Relaxed structures: P21/m PbTi3O7(001) on F-43m BP(111)A

3 cells of PbTi3O7(001) on 8 of BP(111)A, with [100] along [10-1]; the film is strained by −2.8% and −2.9% in the plane and +2.8% along its normal. The learned potential PET-MAD placed the film on the substrate, for up to three pairs of terminations. DFT then relaxed up to 6 Å on each side of the interface, with the rest of the substrate held and the rest of the film rigid, and the same atoms of each slab alone.

The interface (72 B, 84 O, 72 P, 12 Pb and 36 Ti atoms), relaxed in r2SCAN+rVV10:
276
Lattice="6.4021 0 0 0 11.0887 0 0 0 60.48" pbc="T T F"
B 1.61 0.911 7.643
B 4.811 6.455 7.643
P 4.811 2.786 8.245
P 1.61 8.33 8.245
P 0.058 0.032 8.444
P 1.617 2.717 8.439
P 3.259 5.576 8.444
P 4.817 8.261 8.439
P 3.149 0.051 8.463
P 6.35 5.596 8.463
B 4.801 1.017 9.01
B 3.273 3.666 9.022
B 6.343 3.663 9.007
B 1.6 6.561 9.01
B 0.072 9.21 9.022
B 3.142 9.207 9.007
B 1.589 0.945 9.398
B 4.79 6.489 9.398
P 4.814 0.921 11.039
P 0.001 3.687 11.03
P 3.205 3.694 11.038
P 1.613 6.465 11.039
P 0.004 9.238 11.038
P 3.201 9.231 11.03
P 1.611 0.925 11.228
P 4.812 6.47 11.228
B 3.219 1.847 11.733
B 6.388 1.848 11.739
B 1.602 4.621 11.694
B 4.801 4.602 11.733
B 0.018 7.391 11.733
B 3.187 7.393 11.739
B 1.599 10.146 11.733
B 4.803 10.165 11.694
P 0 1.848 13.687
P 3.201 1.848 13.687
P 1.601 4.62 13.687
P 4.802 4.62 13.687
P 0 7.393 13.687
P 3.201 7.393 13.687
P 1.601 10.165 13.687
P 4.802 10.165 13.687
B 0 0 14.341
B 3.201 0 14.341
B 1.601 2.772 14.341
B 4.802 2.772 14.341
B 0 5.544 14.341
B 3.201 5.544 14.341
B 1.601 8.316 14.341
B 4.802 8.316 14.341
P 0 0 16.301
P 3.201 0 16.301
P 1.601 2.772 16.301
P 4.802 2.772 16.301
P 0 5.544 16.301
P 3.201 5.544 16.301
P 1.601 8.316 16.301
P 4.802 8.316 16.301
B 1.601 0.924 16.954
B 4.802 0.924 16.954
B 0 3.696 16.954
B 3.201 3.696 16.954
B 1.601 6.468 16.954
B 4.802 6.468 16.954
B 0 9.241 16.954
B 3.201 9.241 16.954
P 1.601 0.924 18.915
P 4.802 0.924 18.915
P 0 3.696 18.915
P 3.201 3.696 18.915
P 1.601 6.468 18.915
P 4.802 6.468 18.915
P 0 9.241 18.915
P 3.201 9.241 18.915
B 0 1.848 19.568
B 3.201 1.848 19.568
B 1.601 4.62 19.568
B 4.802 4.62 19.568
B 0 7.393 19.568
B 3.201 7.393 19.568
B 1.601 10.165 19.568
B 4.802 10.165 19.568
P 0 1.848 21.528
P 3.201 1.848 21.528
P 1.601 4.62 21.528
P 4.802 4.62 21.528
P 0 7.393 21.528
P 3.201 7.393 21.528
P 1.601 10.165 21.528
P 4.802 10.165 21.528
B 0 0 22.182
B 3.201 0 22.182
B 1.601 2.772 22.182
B 4.802 2.772 22.182
B 0 5.544 22.182
B 3.201 5.544 22.182
B 1.601 8.316 22.182
B 4.802 8.316 22.182
P 0 0 24.142
P 3.201 0 24.142
P 1.601 2.772 24.142
P 4.802 2.772 24.142
P 0 5.544 24.142
P 3.201 5.544 24.142
P 1.601 8.316 24.142
P 4.802 8.316 24.142
B 1.601 0.924 24.795
B 4.802 0.924 24.795
B 0 3.696 24.795
B 3.201 3.696 24.795
B 1.601 6.468 24.795
B 4.802 6.468 24.795
B 0 9.241 24.795
B 3.201 9.241 24.795
P 1.624 6.465 26.749
P 4.835 6.483 26.702
P 1.589 0.916 26.805
P 4.791 0.914 26.77
P 3.195 3.7 26.757
P 6.386 3.702 26.772
P 0.022 9.248 26.767
P 3.22 9.236 26.76
B 3.199 1.851 27.42
B 1.598 4.613 27.414
B 4.78 4.668 27.374
B 0.029 7.404 27.361
B 3.25 7.378 27.365
B 6.37 1.852 27.45
B 1.631 10.138 27.478
B 4.818 10.159 27.454
P 4.67 4.885 29.296
P 3.397 7.257 29.287
P 0.114 7.356 29.306
P 3.107 1.878 29.403
P 1.481 4.591 29.427
P 4.813 10.146 29.414
P 6.152 1.883 29.452
P 1.763 9.961 29.463
B 1.415 2.73 29.657
B 6.321 5.571 29.912
B 1.77 8.063 29.992
B 4.592 3.046 30.108
B 4.929 8.245 30.08
B 3.252 0.019 30.196
O 4.677 3.307 31.481
O 4.884 8.009 31.464
O 3.288 0.076 31.616
Pb 1.299 6.029 31.98
Pb 1.331 9.373 32.488
Pb 1.186 2.047 32.711
O 6.094 0.299 33.076
Ti 4.346 0.159 33.163
Ti 4.596 3.795 33.221
Ti 4.67 7.555 33.205
O 4.193 5.675 33.407
O 3.874 1.988 33.503
O 3.98 9.36 33.493
O 6.28 3.654 33.739
O 6.369 7.625 33.693
O 1.64 1.833 34.957
O 1.714 5.688 34.978
O 1.687 9.467 35.009
O 3.795 0.131 35.069
O 3.662 3.815 35.055
O 3.752 7.524 35.067
Ti 3.444 1.971 35.435
Ti 3.447 5.678 35.378
Ti 3.459 9.359 35.419
Pb 0.597 3.868 35.987
Pb 0.591 7.497 35.959
Pb 0.605 0.101 36.185
O 5.256 1.986 36.244
O 5.294 5.634 36.24
O 5.279 9.397 36.249
O 3.004 1.941 37.419
O 3.034 5.664 37.423
O 3.022 9.365 37.432
Ti 4.946 1.983 38.041
Ti 4.946 5.679 38.041
Ti 4.946 9.375 38.041
O 0.428 1.997 38.356
O 0.428 5.693 38.356
O 0.428 9.389 38.356
O 4.891 0.128 38.504
O 4.891 3.824 38.504
O 4.891 7.52 38.504
Ti 2.018 1.934 39.062
Ti 2.018 5.63 39.062
Ti 2.018 9.327 39.062
O 2.276 0.098 39.574
O 2.276 3.794 39.574
O 2.276 7.49 39.574
O 4.057 1.973 39.97
O 4.057 5.669 39.97
O 4.057 9.366 39.97
Ti 4.311 0.137 40.48
Ti 4.311 3.834 40.48
Ti 4.311 7.53 40.48
O 1.443 1.943 41.038
O 1.443 5.639 41.038
O 1.443 9.336 41.038
O 5.905 0.081 41.185
O 5.905 3.777 41.185
O 5.905 7.474 41.185
Ti 1.382 0.086 41.501
Ti 1.382 3.782 41.501
Ti 1.382 7.478 41.501
O 3.323 0.113 42.134
O 3.323 3.809 42.134
O 3.323 7.505 42.134
O 1.073 0.115 43.306
O 1.073 3.811 43.306
O 1.073 7.507 43.306
Pb 5.795 1.962 43.583
Pb 5.795 5.659 43.583
Pb 5.795 9.355 43.583
Ti 2.915 0.126 44.101
Ti 2.915 3.822 44.101
Ti 2.915 7.518 44.101
O 2.679 1.959 44.434
O 2.679 5.656 44.434
O 2.679 9.352 44.434
O 4.663 0.096 44.666
O 4.663 3.792 44.666
O 4.663 7.488 44.666
O 0.189 1.982 45.79
O 0.189 5.678 45.79
O 0.189 9.375 45.79
O 2.171 0.111 46.02
O 2.171 3.808 46.02
O 2.171 7.504 46.02
Ti 1.938 1.943 46.351
Ti 1.938 5.639 46.351
Ti 1.938 9.335 46.351
Pb 5.457 0.104 46.874
Pb 5.457 3.8 46.874
Pb 5.457 7.496 46.874
O 3.777 1.962 47.151
O 3.777 5.658 47.151
O 3.777 9.354 47.151
O 1.579 1.951 48.301
O 1.579 5.647 48.301
O 1.579 9.343 48.301
Ti 3.489 1.958 48.987
Ti 3.489 5.654 48.987
Ti 3.489 9.351 48.987
O 5.382 1.956 49.077
O 5.382 5.653 49.077
O 5.382 9.349 49.077
O 3.471 0.108 49.547
O 3.471 3.804 49.547
O 3.471 7.5 49.547
Ti 0.531 1.955 49.862
Ti 0.531 5.651 49.862
Ti 0.531 9.347 49.862
O 0.682 0.107 50.349
O 0.682 3.803 50.349
O 0.682 7.5 50.349
O 2.523 1.956 50.933
O 2.523 5.653 50.933
O 2.523 9.349 50.933
Ti 2.78 0.108 51.576
Ti 2.78 3.804 51.576
Ti 2.78 7.5 51.576
O 6.08 1.957 51.687
O 6.08 5.653 51.687
O 6.08 9.349 51.687
Ti 6.182 0.107 52.086
Ti 6.182 3.803 52.086
Ti 6.182 7.499 52.086
O 4.298 0.111 52.474
O 4.298 3.807 52.474
O 4.298 7.503 52.474
O 1.398 0.109 52.871
O 1.398 3.805 52.871
O 1.398 7.502 52.871

The strained slab of P21/m PbTi3O7(001) alone (84 O, 12 Pb and 36 Ti atoms), relaxed in r2SCAN+rVV10:
132
Lattice="6.4021 0 0 0 11.0887 0 0 0 34.56" pbc="T T F"
O 3.034 0.113 6.927
O 3.213 3.963 6.892
O 3.223 7.333 6.884
Pb 1.571 5.654 7.068
Pb 1.357 1.899 7.238
Pb 1.358 9.411 7.245
O 6.187 0.105 7.562
Ti 4.411 0.108 8.037
O 6.3 3.737 8.085
Ti 4.436 3.822 8.15
Ti 4.437 7.482 8.149
O 6.3 7.572 8.09
O 4.275 1.956 8.501
O 4.265 9.349 8.497
O 4.458 5.652 8.644
O 1.792 5.654 9.417
O 1.701 1.812 9.581
O 1.699 9.5 9.588
O 3.768 0.108 9.985
O 3.604 3.785 9.996
O 3.601 7.521 9.995
Ti 3.465 1.924 10.281
Ti 3.462 5.651 10.322
Ti 3.464 9.379 10.281
Pb 0.544 3.81 10.362
Pb 0.545 7.494 10.367
Pb 0.652 0.109 10.945
O 5.319 1.939 11.075
O 5.299 5.661 11.084
O 5.319 9.378 11.074
O 3.044 1.913 12.232
O 3.044 5.644 12.23
O 3.044 9.376 12.233
Ti 4.996 1.971 12.867
Ti 4.996 5.667 12.867
Ti 4.996 9.363 12.867
O 0.478 1.985 13.182
O 0.478 5.681 13.182
O 0.478 9.378 13.182
O 4.94 0.116 13.33
O 4.94 3.812 13.33
O 4.94 7.508 13.33
Ti 2.068 1.922 13.888
Ti 2.068 5.619 13.888
Ti 2.068 9.315 13.888
O 2.325 0.086 14.4
O 2.325 3.782 14.4
O 2.325 7.479 14.4
O 4.107 1.962 14.796
O 4.107 5.658 14.796
O 4.107 9.354 14.796
Ti 4.361 0.126 15.306
Ti 4.361 3.822 15.306
Ti 4.361 7.518 15.306
O 1.492 1.931 15.864
O 1.492 5.628 15.864
O 1.492 9.324 15.864
O 5.954 0.069 16.011
O 5.954 3.766 16.011
O 5.954 7.462 16.011
Ti 1.431 0.074 16.327
Ti 1.431 3.77 16.327
Ti 1.431 7.467 16.327
O 3.373 0.101 16.959
O 3.373 3.797 16.959
O 3.373 7.494 16.959
O 1.123 0.103 18.131
O 1.123 3.799 18.131
O 1.123 7.495 18.131
Pb 5.845 1.95 18.409
Pb 5.845 5.647 18.409
Pb 5.845 9.343 18.409
Ti 2.964 0.114 18.927
Ti 2.964 3.811 18.927
Ti 2.964 7.507 18.927
O 2.728 1.948 19.26
O 2.728 5.644 19.26
O 2.728 9.34 19.26
O 4.712 0.084 19.492
O 4.712 3.78 19.492
O 4.712 7.476 19.492
O 0.238 1.97 20.616
O 0.238 5.667 20.616
O 0.238 9.363 20.616
O 2.22 0.1 20.845
O 2.22 3.796 20.845
O 2.22 7.492 20.845
Ti 1.988 1.931 21.177
Ti 1.988 5.627 21.177
Ti 1.988 9.323 21.177
Pb 5.507 0.092 21.7
Pb 5.507 3.788 21.7
Pb 5.507 7.485 21.7
O 3.827 1.95 21.977
O 3.827 5.646 21.977
O 3.827 9.342 21.977
O 1.629 1.939 23.127
O 1.629 5.635 23.127
O 1.629 9.332 23.127
Ti 3.538 1.946 23.813
Ti 3.538 5.643 23.813
Ti 3.538 9.339 23.813
O 5.431 1.945 23.903
O 5.431 5.641 23.903
O 5.431 9.337 23.903
O 3.52 0.096 24.373
O 3.52 3.792 24.373
O 3.52 7.489 24.373
Ti 0.581 1.943 24.687
Ti 0.581 5.64 24.687
Ti 0.581 9.336 24.687
O 0.731 0.095 25.175
O 0.731 3.792 25.175
O 0.731 7.488 25.175
O 2.573 1.945 25.759
O 2.573 5.641 25.759
O 2.573 9.337 25.759
Ti 2.829 0.096 26.402
Ti 2.829 3.792 26.402
Ti 2.829 7.489 26.402
O 6.13 1.945 26.513
O 6.13 5.641 26.513
O 6.13 9.338 26.513
Ti 6.231 0.095 26.912
Ti 6.231 3.791 26.912
Ti 6.231 7.488 26.912
O 4.347 0.099 27.3
O 4.347 3.795 27.3
O 4.347 7.492 27.3
O 1.448 0.098 27.697
O 1.448 3.794 27.697
O 1.448 7.49 27.697

The interface (72 B, 84 O, 72 P, 12 Pb and 36 Ti atoms), relaxed in r2SCAN+rVV10:
276
Lattice="6.4021 0 0 0 11.0887 0 0 0 60.48" pbc="T T F"
B 1.61 0.911 7.867
B 4.811 6.455 7.867
P 4.811 2.786 8.469
P 1.61 8.33 8.469
P 0.058 0.032 8.668
P 3.149 0.051 8.687
P 1.617 2.717 8.663
P 3.259 5.576 8.668
P 6.35 5.596 8.687
P 4.817 8.261 8.663
B 4.801 1.017 9.234
B 3.273 3.666 9.246
B 6.343 3.663 9.231
B 1.6 6.561 9.234
B 0.072 9.21 9.246
B 3.142 9.207 9.231
B 1.589 0.945 9.622
B 4.79 6.489 9.622
P 4.814 0.921 11.263
P 0.001 3.687 11.254
P 3.205 3.694 11.262
P 1.613 6.465 11.263
P 0.004 9.238 11.262
P 3.201 9.231 11.254
P 1.611 0.925 11.452
P 4.812 6.47 11.452
B 1.602 4.621 11.918
B 4.803 10.165 11.918
B 3.219 1.847 11.957
B 6.388 1.848 11.963
B 4.801 4.602 11.957
B 0.018 7.391 11.957
B 3.187 7.393 11.963
B 1.599 10.146 11.957
P 0 1.848 13.911
P 3.201 1.848 13.911
P 1.601 4.62 13.911
P 4.802 4.62 13.911
P 0 7.393 13.911
P 3.201 7.393 13.911
P 1.601 10.165 13.911
P 4.802 10.165 13.911
B 0 0 14.565
B 3.201 0 14.565
B 1.601 2.772 14.565
B 4.802 2.772 14.565
B 0 5.544 14.565
B 3.201 5.544 14.565
B 1.601 8.316 14.565
B 4.802 8.316 14.565
P 0 0 16.525
P 3.201 0 16.525
P 1.601 2.772 16.525
P 4.802 2.772 16.525
P 0 5.544 16.525
P 3.201 5.544 16.525
P 1.601 8.316 16.525
P 4.802 8.316 16.525
B 1.601 0.924 17.178
B 4.802 0.924 17.178
B 0 3.696 17.178
B 3.201 3.696 17.178
B 1.601 6.468 17.178
B 4.802 6.468 17.178
B 0 9.241 17.178
B 3.201 9.241 17.178
P 1.601 0.924 19.138
P 4.802 0.924 19.138
P 0 3.696 19.138
P 3.201 3.696 19.138
P 1.601 6.468 19.138
P 4.802 6.468 19.138
P 0 9.241 19.138
P 3.201 9.241 19.138
B 0 1.848 19.792
B 3.201 1.848 19.792
B 1.601 4.62 19.792
B 4.802 4.62 19.792
B 0 7.393 19.792
B 3.201 7.393 19.792
B 1.601 10.165 19.792
B 4.802 10.165 19.792
P 0 1.848 21.752
P 3.201 1.848 21.752
P 1.601 4.62 21.752
P 4.802 4.62 21.752
P 0 7.393 21.752
P 3.201 7.393 21.752
P 1.601 10.165 21.752
P 4.802 10.165 21.752
B 0 0 22.405
B 3.201 0 22.405
B 1.601 2.772 22.405
B 4.802 2.772 22.405
B 0 5.544 22.405
B 3.201 5.544 22.405
B 1.601 8.316 22.405
B 4.802 8.316 22.405
P 0 0 24.366
P 3.201 0 24.366
P 1.601 2.772 24.366
P 4.802 2.772 24.366
P 0 5.544 24.366
P 3.201 5.544 24.366
P 1.601 8.316 24.366
P 4.802 8.316 24.366
B 1.601 0.924 25.019
B 4.802 0.924 25.019
B 0 3.696 25.019
B 3.201 3.696 25.019
B 1.601 6.468 25.019
B 4.802 6.468 25.019
B 0 9.241 25.019
B 3.201 9.241 25.019
P 4.774 0.94 26.92
P 1.598 0.913 26.975
P 3.167 3.703 27.005
P 6.385 3.698 26.983
P 1.637 6.474 27.04
P 4.823 6.458 26.995
P 0.012 9.236 26.975
P 3.218 9.245 26.996
B 6.369 1.824 27.541
B 3.191 1.853 27.637
B 0.017 7.388 27.63
B 4.821 10.204 27.571
B 1.559 4.621 27.73
B 4.775 4.599 27.663
B 3.278 7.41 27.722
B 1.604 10.156 27.654
P 6.253 1.679 29.426
P 4.981 10.426 29.506
P 4.7 4.565 29.61
P 0.101 7.414 29.575
P 3.114 1.842 29.655
P 1.409 4.44 29.732
P 3.421 7.585 29.711
P 1.676 10.078 29.68
B 3.255 11.062 29.838
B 1.408 2.546 30.205
B 1.721 8.214 30.23
B 4.826 2.656 30.346
B 6.173 5.585 30.347
B 5.119 8.581 30.361
O 5.271 2.42 31.705
O 5.509 8.902 31.718
O 5.967 5.687 31.777
Ti 1.157 9.296 32.225
Ti 1.147 1.981 32.349
O 3.197 5.637 32.357
Ti 1.342 5.655 32.54
O 2.97 9.482 32.531
O 0.81 0.128 32.638
O 2.903 1.815 32.699
O 1.196 3.832 32.965
O 1.259 7.465 32.997
Ti 4.653 5.662 33.326
Ti 4.526 9.341 33.341
Ti 4.527 1.981 33.367
O 4.783 0.107 33.826
O 4.82 3.845 33.914
O 4.821 7.481 33.887
O 0.103 1.963 34.208
O 0.161 9.351 34.161
O 0.27 5.66 34.3
Ti 0.404 0.1 34.683
Ti 0.427 3.776 34.801
Ti 0.452 7.555 34.79
O 3.861 5.666 35.225
O 3.946 1.97 35.333
O 3.943 9.341 35.273
O 2.019 0.113 35.354
O 1.993 3.744 35.564
O 1.991 7.584 35.597
Ti 3.891 0.114 35.776
Ti 3.881 3.819 35.787
Ti 3.893 7.5 35.785
O 5.823 0.091 36.373
O 5.805 3.832 36.435
O 5.798 7.495 36.428
O 3.559 0.111 37.581
O 3.559 3.808 37.581
O 3.559 7.504 37.581
Pb 1.879 1.96 37.858
Pb 1.879 5.656 37.858
Pb 1.879 9.353 37.858
Ti 5.401 0.1 38.377
Ti 5.401 3.796 38.377
Ti 5.401 7.493 38.377
O 5.165 1.963 38.709
O 5.165 5.659 38.709
O 5.165 9.355 38.709
O 0.746 0.13 38.941
O 0.746 3.827 38.941
O 0.746 7.523 38.941
O 2.674 1.94 40.065
O 2.674 5.636 40.065
O 2.674 9.333 40.065
O 4.656 0.115 40.295
O 4.656 3.811 40.295
O 4.656 7.507 40.295
Ti 4.424 1.98 40.627
Ti 4.424 5.676 40.627
Ti 4.424 9.372 40.627
Pb 1.541 0.122 41.149
Pb 1.541 3.818 41.149
Pb 1.541 7.515 41.149
O 6.263 1.961 41.426
O 6.263 5.657 41.426
O 6.263 9.353 41.426
O 4.016 1.966 42.599
O 4.016 5.663 42.599
O 4.016 9.359 42.599
Ti 5.949 1.94 43.23
Ti 5.949 5.636 43.23
Ti 5.949 9.332 43.23
O 1.431 1.925 43.545
O 1.431 5.622 43.545
O 1.431 9.318 43.545
O 5.894 0.098 43.693
O 5.894 3.795 43.693
O 5.894 7.491 43.693
Ti 3.022 1.988 44.251
Ti 3.022 5.684 44.251
Ti 3.022 9.381 44.251
O 3.279 0.128 44.763
O 3.279 3.824 44.763
O 3.279 7.521 44.763
O 5.061 1.949 45.159
O 5.061 5.645 45.159
O 5.061 9.341 45.159
Ti 5.315 0.089 45.669
Ti 5.315 3.785 45.669
Ti 5.315 7.481 45.669
O 2.446 1.979 46.227
O 2.446 5.675 46.227
O 2.446 9.372 46.227
O 0.506 0.145 46.373
O 0.506 3.841 46.373
O 0.506 7.537 46.373
Ti 2.385 0.14 46.69
Ti 2.385 3.836 46.69
Ti 2.385 7.533 46.69
O 4.349 0.116 47.326
O 4.349 3.812 47.326
O 4.349 7.508 47.326
O 2.09 0.131 48.479
O 2.09 3.827 48.479
O 2.09 7.523 48.479
Ti 3.943 0.123 49.227
Pb 0.474 1.978 49.155
Ti 3.943 3.819 49.227
Pb 0.474 5.674 49.155
Ti 3.943 7.516 49.227
Pb 0.474 9.37 49.155
O 3.727 1.974 49.54
O 3.727 5.67 49.54
O 3.727 9.366 49.54
O 5.641 0.128 50.064
O 5.641 3.824 50.064
O 5.641 7.52 50.064
O 3.071 0.124 51.005
O 3.071 3.821 51.005
O 3.071 7.517 51.005
Ti 2.967 1.972 51.408
Ti 2.967 5.668 51.408
Ti 2.967 9.364 51.408
O 1.115 1.972 51.513
O 1.115 5.668 51.513
O 1.115 9.364 51.513
Pb 5.901 0.138 52.377
Pb 5.901 3.835 52.377
Pb 5.901 7.531 52.377
O 4.261 1.97 52.629
O 4.261 5.666 52.629
O 4.261 9.362 52.629

The strained slab of P21/m PbTi3O7(001) alone (84 O, 12 Pb and 36 Ti atoms), relaxed in r2SCAN+rVV10:
132
Lattice="6.4021 0 0 0 11.0887 0 0 0 34.56" pbc="T T F"
O 5.92 1.956 6.884
O 5.92 5.653 6.884
O 5.92 9.349 6.884
O 3.045 1.956 7.314
O 3.045 5.652 7.314
O 3.045 9.349 7.314
Ti 1.141 1.956 7.653
Ti 1.141 5.652 7.653
Ti 1.141 9.348 7.653
O 1.234 0.108 8.049
O 1.233 3.804 8.049
O 1.233 7.5 8.049
Ti 4.563 1.956 8.198
Ti 4.563 5.652 8.198
Ti 4.563 9.349 8.198
O 4.836 0.108 8.838
O 4.836 3.804 8.838
O 4.836 7.5 8.838
O 0.27 1.956 9.401
O 0.27 5.653 9.401
O 0.27 9.349 9.402
Ti 0.422 0.108 9.898
Ti 0.422 3.805 9.898
Ti 0.422 7.501 9.898
O 3.897 1.957 10.22
O 3.896 5.653 10.221
O 3.897 9.349 10.221
O 1.983 0.11 10.663
O 1.983 3.806 10.663
O 1.983 7.503 10.663
Ti 3.875 0.108 10.78
Ti 3.876 3.805 10.78
Ti 3.875 7.501 10.78
O 5.781 0.106 11.46
O 5.78 3.802 11.46
O 5.78 7.498 11.46
O 3.568 0.105 12.617
O 3.568 3.802 12.617
O 3.568 7.498 12.617
Pb 1.889 1.954 12.895
Pb 1.889 5.65 12.895
Pb 1.889 9.347 12.895
Ti 5.41 0.094 13.413
Ti 5.41 3.79 13.413
Ti 5.41 7.487 13.413
O 5.174 1.957 13.746
O 5.174 5.653 13.746
O 5.174 9.349 13.746
O 0.756 0.124 13.978
O 0.756 3.821 13.978
O 0.756 7.517 13.978
O 2.684 1.934 15.102
O 2.684 5.63 15.102
O 2.684 9.327 15.102
O 4.666 0.109 15.331
O 4.666 3.805 15.331
O 4.666 7.501 15.331
Ti 4.434 1.974 15.663
Ti 4.434 5.67 15.663
Ti 4.434 9.366 15.663
Pb 1.55 0.116 16.186
Pb 1.55 3.813 16.186
Pb 1.55 7.509 16.186
O 6.272 1.955 16.463
O 6.272 5.651 16.463
O 6.272 9.347 16.463
O 4.025 1.961 17.636
O 4.025 5.657 17.636
O 4.025 9.353 17.636
Ti 5.959 1.934 18.267
Ti 5.959 5.63 18.267
Ti 5.959 9.326 18.267
O 1.441 1.919 18.581
O 1.441 5.616 18.581
O 1.441 9.312 18.581
O 5.903 0.093 18.73
O 5.903 3.789 18.73
O 5.903 7.485 18.73
Ti 3.031 1.982 19.287
Ti 3.031 5.678 19.287
Ti 3.031 9.375 19.287
O 3.288 0.122 19.8
O 3.288 3.818 19.8
O 3.288 7.515 19.8
O 5.07 1.943 20.195
O 5.07 5.639 20.195
O 5.07 9.336 20.195
Ti 5.324 0.083 20.706
Ti 5.324 3.779 20.706
Ti 5.324 7.475 20.706
O 2.455 1.973 21.264
O 2.455 5.669 21.264
O 2.455 9.366 21.264
O 0.515 0.139 21.41
O 0.515 3.835 21.41
O 0.515 7.532 21.41
Ti 2.394 0.134 21.726
Ti 2.394 3.83 21.726
Ti 2.394 7.527 21.726
O 4.359 0.11 22.363
O 4.359 3.806 22.363
O 4.359 7.502 22.363
O 2.1 0.125 23.516
O 2.1 3.821 23.516
O 2.1 7.517 23.516
Pb 0.483 1.972 24.191
Pb 0.483 5.668 24.191
Pb 0.483 9.364 24.191
Ti 3.953 0.117 24.263
Ti 3.953 3.813 24.263
Ti 3.953 7.51 24.263
O 3.736 1.968 24.577
O 3.736 5.664 24.577
O 3.736 9.36 24.577
O 5.65 0.122 25.101
O 5.65 3.818 25.101
O 5.65 7.514 25.101
O 3.08 0.118 26.041
O 3.08 3.815 26.041
O 3.08 7.511 26.041
Ti 2.976 1.966 26.445
Ti 2.976 5.662 26.445
Ti 2.976 9.358 26.445
O 1.125 1.966 26.55
O 1.125 5.662 26.55
O 1.125 9.358 26.55
Pb 5.911 0.133 27.414
Pb 5.911 3.829 27.414
Pb 5.911 7.525 27.414
O 4.27 1.964 27.666
O 4.27 5.66 27.666
O 4.27 9.356 27.666
